Relaxed structures: Fm-3m Pt(110) on P63/mmc MnSb(10-11)

5 cells of Pt(110) on 2 of MnSb(10-11), with [1-1-1] along [2-1-1-3]; the film is strained by +4.0% and −1.8% in the plane and −0.9% along its normal. The learned potential PET-MAD placed the film on the substrate, for up to three pairs of terminations. DFT then relaxed up to 6 Å on each side of the interface, with the rest of the substrate held and the rest of the film rigid, and the same atoms of each slab alone.

The interface (Mn16Pt45Sb16), relaxed in r2SCAN+rVV10:
77
Lattice="2.0623 6.7804 0 -8.2493 0 0 0 0 35.84" pbc="T T F"
Sb -6.187 1.732 6.596
Sb -2.062 1.732 6.596
Mn -4.125 3.584 6.849
Mn 0 3.584 6.849
Sb -6.187 5.436 7.102
Sb -2.062 5.436 7.102
Mn -4.125 1.135 8.367
Mn 0 1.135 8.367
Sb -4.125 3.614 9.632
Sb 0 3.614 9.632
Mn -6.187 5.466 9.885
Mn -2.062 5.466 9.885
Sb -6.187 0.537 10.138
Sb -2.062 0.537 10.138
Mn -6.187 3.017 11.403
Mn -2.062 3.017 11.403
Sb -6.242 5.491 12.69
Sb -2.086 5.467 12.673
Mn -2.099 0.562 12.919
Mn -6.182 0.528 12.97
Sb -4.138 2.377 13.12
Sb 0.028 2.392 13.151
Mn -4.251 4.743 14.436
Mn -0.056 4.849 14.543
Sb -2.017 0.633 15.715
Sb -5.976 0.348 15.819
Mn 0.15 2.324 15.914
Sb -2.267 3.811 15.965
Sb -6.253 4.229 16.395
Mn -4.391 2.13 17.289
Mn -8.15 0.077 17.413
Mn -1.466 5.928 17.38
Pt -6.88 2.4 18.296
Pt -2.149 1.119 18.466
Pt -2.887 3.907 18.495
Pt -3.715 6.648 18.491
Pt 0.724 5.085 18.574
Pt 0.136 0.463 19.932
Pt -4.412 1.9 19.881
Pt -0.707 3.132 19.903
Pt -5.193 4.569 19.877
Pt -1.495 5.908 19.951
Pt -6.678 2.498 21.232
Pt -2.146 1.128 21.282
Pt -2.955 3.864 21.256
Pt 0.756 5.177 21.309
Pt -3.772 6.586 21.279
Pt -4.424 1.783 22.645
Pt -0.705 3.11 22.65
Pt -5.236 4.472 22.643
Pt 0.124 0.404 22.664
Pt -1.537 5.832 22.67
Pt -2.161 1.056 24.035
Pt -6.698 2.412 24.035
Pt -2.986 3.768 24.035
Pt 0.726 5.124 24.035
Pt -3.811 6.48 24.035
Pt 0.108 0.379 25.383
Pt -4.429 1.735 25.383
Pt -0.717 3.091 25.383
Pt -5.254 4.447 25.383
Pt -1.542 5.803 25.383
Pt -2.159 1.06 26.752
Pt -6.696 2.416 26.752
Pt -2.984 3.772 26.752
Pt 0.728 5.128 26.752
Pt -3.809 6.484 26.752
Pt 0.113 0.381 28.236
Pt -4.424 1.737 28.236
Pt -0.712 3.093 28.236
Pt -5.249 4.449 28.236
Pt -1.537 5.806 28.236
Pt -2.154 1.058 29.404
Pt -6.692 2.414 29.404
Pt -2.979 3.77 29.404
Pt 0.733 5.126 29.404
Pt -3.804 6.482 29.404

The strained slab of Fm-3m Pt(110) alone (Pt45), relaxed in r2SCAN+rVV10:
45
Lattice="2.0623 6.7804 0 -8.2493 0 0 0 0 24" pbc="T T F"
Pt -6.072 0.311 6.651
Pt -2.357 1.672 6.65
Pt -6.897 3.022 6.65
Pt -3.182 4.384 6.651
Pt 0.528 5.738 6.65
Pt -0.105 0.929 7.82
Pt -4.641 2.288 7.818
Pt -0.929 3.646 7.819
Pt -5.468 4.996 7.818
Pt -1.753 6.359 7.819
Pt -6.121 0.121 9.302
Pt -2.407 1.482 9.302
Pt -6.945 2.834 9.302
Pt -3.233 4.192 9.302
Pt 0.48 5.549 9.302
Pt -0.155 0.747 10.628
Pt -4.693 2.102 10.627
Pt -0.98 3.461 10.628
Pt -5.518 4.814 10.627
Pt -1.805 6.172 10.627
Pt -6.146 0.061 12.006
Pt -2.434 1.417 12.006
Pt -6.971 2.773 12.006
Pt -3.259 4.129 12.006
Pt 0.453 5.486 12.006
Pt -0.165 0.741 13.354
Pt -4.702 2.097 13.354
Pt -0.99 3.453 13.354
Pt -5.527 4.809 13.354
Pt -1.815 6.165 13.354
Pt -6.144 0.065 14.723
Pt -2.432 1.421 14.723
Pt -6.969 2.777 14.723
Pt -3.257 4.133 14.723
Pt 0.455 5.489 14.723
Pt -0.16 0.743 16.207
Pt -4.697 2.099 16.207
Pt -0.985 3.455 16.207
Pt -5.522 4.811 16.207
Pt -1.81 6.167 16.207
Pt -6.14 0.063 17.375
Pt -2.428 1.419 17.375
Pt -6.965 2.775 17.375
Pt -3.252 4.131 17.375
Pt 0.46 5.487 17.375
